Relaxed structures: GaAs0.875P0.125/Al0.6875Ga0.3125As0.125P0.875 on GaAs(001)

Each layer is strained to the substrate's lattice, and an alloy is one quasirandom cell.

A superlattice of the two layers (Al18As23Ga30P25), relaxed in r2SCAN:
96
Lattice="7.9917 0 0 0 7.9917 0 0 0 32.7289" pbc="T T T"
Ga 4.041 3.997 0.705
Ga 7.947 3.998 0.709
Ga 3.999 7.99 0.663
Ga 7.99 7.988 0.669
As 1.999 0 2.075
As 5.994 0.002 2.079
As 1.998 3.996 2.076
P 5.995 3.996 2.078
Ga 5.997 2.044 3.448
Ga 5.994 5.949 3.444
Ga 1.995 2 3.485
Ga 1.998 5.992 3.481
As 4.004 2.005 4.875
As 7.984 2.006 4.894
As 4.004 5.987 4.874
As 7.984 5.987 4.876
Ga 4.003 0 6.281
Ga 0.001 4.007 6.309
Ga 3.996 3.996 6.292
Ga 7.985 7.982 6.298
As 2.007 4.005 7.711
As 5.985 4.005 7.71
As 2.007 7.983 7.709
As 5.985 7.983 7.709
Ga 2.001 2.005 9.113
Ga 5.991 1.998 9.102
Ga 2.046 5.987 9.148
Ga 5.948 5.994 9.139
As 4.003 2.005 10.518
As 7.985 2.006 10.517
P 4.004 5.987 10.515
As 7.986 5.988 10.511
Ga 4.039 4.042 11.904
Ga 7.947 4.001 11.941
Ga 3.998 7.944 11.87
Ga 7.99 7.989 11.908
As 2.006 4.006 13.293
P 5.985 4.008 13.29
As 2.008 7.982 13.298
As 5.985 7.983 13.298
Ga 2.008 2.002 14.695
Ga 5.983 2.048 14.652
Ga 5.993 5.946 14.676
Ga 1.999 5.99 14.718
As 4.008 2.01 16.105
As 7.979 2.009 16.086
As 4.007 5.984 16.113
As 7.981 5.984 16.112
Al 4.01 0.002 17.503
Al 7.976 0.007 17.5
Al 3.997 3.995 17.53
Al 7.99 3.99 17.525
P 1.998 0 18.796
P 5.992 0 18.841
P 1.998 3.997 18.839
P 5.994 3.996 18.85
Ga 2.001 1.983 20.14
Al 1.996 6.01 20.143
Al 5.991 1.995 20.159
Al 5.994 5.997 20.165
P 0.009 1.988 21.454
P 3.986 1.989 21.47
P 0.009 6.005 21.468
P 3.986 6.004 21.466
Ga 0.005 0.012 22.797
Ga 3.99 0.002 22.811
Al 0.047 3.986 22.757
Ga 3.948 3.995 22.776
P 1.989 0.007 24.134
P 6.001 0.005 24.127
P 1.987 3.987 24.132
As 6.003 3.988 24.125
Al 1.956 5.996 25.432
Al 1.995 1.994 25.466
Ga 5.995 1.951 25.499
Al 6.035 6.037 25.475
P 0.01 1.987 26.808
P 3.985 1.986 26.808
P 0.012 6.003 26.813
As 3.983 6.004 26.811
Al 0.013 0.006 28.145
Al 0.001 3.989 28.121
Al 3.984 0.044 28.181
Al 3.997 3.951 28.156
P 1.99 0.009 29.495
P 6.003 0.008 29.461
P 1.991 3.986 29.455
P 6.003 3.988 29.453
Ga 1.989 2.013 30.807
Al 6.004 1.999 30.778
Al 1.996 5.979 30.786
Al 5.997 5.992 30.764
P 4.007 2.008 32.094
P 7.981 2.008 32.111
P 4.007 5.982 32.087
P 7.982 5.982 32.089
